Relaxed structures: HfRh6Sn

In HfRh6Sn, every Rh atom was replaced by Co, Ru, Pd or Ir. Each began in the structure of HfRh6Sn, and the atoms and the lattice relaxed within its symmetry.

HfRh6Sn (P4/mmm), relaxed in mBEEF (VASP):
{"group": "P4/mmm", "cell": {"a": 3.902, "c": 7.761}, "sites": [["Hf", "1a", 0, 0, 0], ["Rh", "1c", 0.5, 0.5, 0], ["Rh", "1d", 0.5, 0.5, 0.5], ["Rh", "4i", 0, 0.5, 0.2488], ["Sn", "1b", 0, 0, 0.5]]}

HfCo6Sn (P4/mmm), spin-polarized, relaxed in r2SCAN (VASP) (doubtful):
{"group": "P4/mmm", "cell": {"a": 3.666, "c": 7.818}, "sites": [["Co", "1c", 0.5, 0.5, 0], ["Co", "1d", 0.5, 0.5, 0.5], ["Co", "4i", 0, 0.5, 0.2513], ["Hf", "1a", 0, 0, 0], ["Sn", "1b", 0, 0, 0.5]]}

HfCo6Sn (P4/mmm), spin-polarized, relaxed in mBEEF (VASP) (doubtful):
{"group": "P4/mmm", "cell": {"a": 3.72, "c": 7.633}, "sites": [["Co", "1c", 0.5, 0.5, 0], ["Co", "1d", 0.5, 0.5, 0.5], ["Co", "4i", 0, 0.5, 0.2498], ["Hf", "1a", 0, 0, 0], ["Sn", "1b", 0, 0, 0.5]]}

HfRu6Sn (P4/mmm), unstable to distortion according to a learned potential, relaxed in r2SCAN (VASP):
{"group": "P4/mmm", "cell": {"a": 3.908, "c": 7.925}, "sites": [["Hf", "1a", 0, 0, 0], ["Ru", "1c", 0.5, 0.5, 0], ["Ru", "1d", 0.5, 0.5, 0.5], ["Ru", "4i", 0, 0.5, 0.2491], ["Sn", "1b", 0, 0, 0.5]]}

HfRu6Sn (P4/mmm), unstable to distortion according to a learned potential, relaxed in mBEEF (VASP):
{"group": "P4/mmm", "cell": {"a": 3.882, "c": 7.847}, "sites": [["Hf", "1a", 0, 0, 0], ["Ru", "1c", 0.5, 0.5, 0], ["Ru", "1d", 0.5, 0.5, 0.5], ["Ru", "4i", 0, 0.5, 0.2491], ["Sn", "1b", 0, 0, 0.5]]}

HfPd6Sn (P4/mmm), relaxed in r2SCAN (VASP):
{"group": "P4/mmm", "cell": {"a": 3.993, "c": 7.991}, "sites": [["Hf", "1a", 0, 0, 0], ["Pd", "1c", 0.5, 0.5, 0], ["Pd", "1d", 0.5, 0.5, 0.5], ["Pd", "4i", 0, 0.5, 0.245], ["Sn", "1b", 0, 0, 0.5]]}

HfPd6Sn (P4/mmm), relaxed in mBEEF (VASP):
{"group": "P4/mmm", "cell": {"a": 3.966, "c": 7.933}, "sites": [["Hf", "1a", 0, 0, 0], ["Pd", "1c", 0.5, 0.5, 0], ["Pd", "1d", 0.5, 0.5, 0.5], ["Pd", "4i", 0, 0.5, 0.2452], ["Sn", "1b", 0, 0, 0.5]]}

HfIr6Sn (P4/mmm), relaxed in r2SCAN (VASP):
{"group": "P4/mmm", "cell": {"a": 3.956, "c": 7.892}, "sites": [["Hf", "1a", 0, 0, 0], ["Ir", "1c", 0.5, 0.5, 0], ["Ir", "1d", 0.5, 0.5, 0.5], ["Ir", "4i", 0, 0.5, 0.2473], ["Sn", "1b", 0, 0, 0.5]]}

HfIr6Sn (P4/mmm), relaxed in mBEEF (VASP):
{"group": "P4/mmm", "cell": {"a": 3.903, "c": 7.775}, "sites": [["Hf", "1a", 0, 0, 0], ["Ir", "1c", 0.5, 0.5, 0], ["Ir", "1d", 0.5, 0.5, 0.5], ["Ir", "4i", 0, 0.5, 0.2475], ["Sn", "1b", 0, 0, 0.5]]}

HfPd6Sn (P4/mmm), held on the lattice of HfRh6Sn, relaxed in PBEsol (Quantum ESPRESSO):
{"group": "P4/mmm", "cell": {"a": 3.904, "c": 7.791}, "sites": [["Hf", "1a", 0, 0, 0], ["Pd", "1c", 0.5, 0.5, 0], ["Pd", "1d", 0.5, 0.5, 0.5], ["Pd", "4i", 0, 0.5, 0.2468], ["Sn", "1b", 0, 0, 0.5]]}

HfPd6Sn (P4/mmm), held on the lattice of HfRh6Sn, relaxed in r2SCAN (VASP):
{"group": "P4/mmm", "cell": {"a": 3.925, "c": 7.837}, "sites": [["Hf", "1a", 0, 0, 0], ["Pd", "1c", 0.5, 0.5, 0], ["Pd", "1d", 0.5, 0.5, 0.5], ["Pd", "4i", 0, 0.5, 0.2463], ["Sn", "1b", 0, 0, 0.5]]}

HfPd6Sn (P4/mmm), held on the lattice of HfRh6Sn, relaxed in mBEEF (VASP):
{"group": "P4/mmm", "cell": {"a": 3.902, "c": 7.761}, "sites": [["Hf", "1a", 0, 0, 0], ["Pd", "1c", 0.5, 0.5, 0], ["Pd", "1d", 0.5, 0.5, 0.5], ["Pd", "4i", 0, 0.5, 0.2465], ["Sn", "1b", 0, 0, 0.5]]}
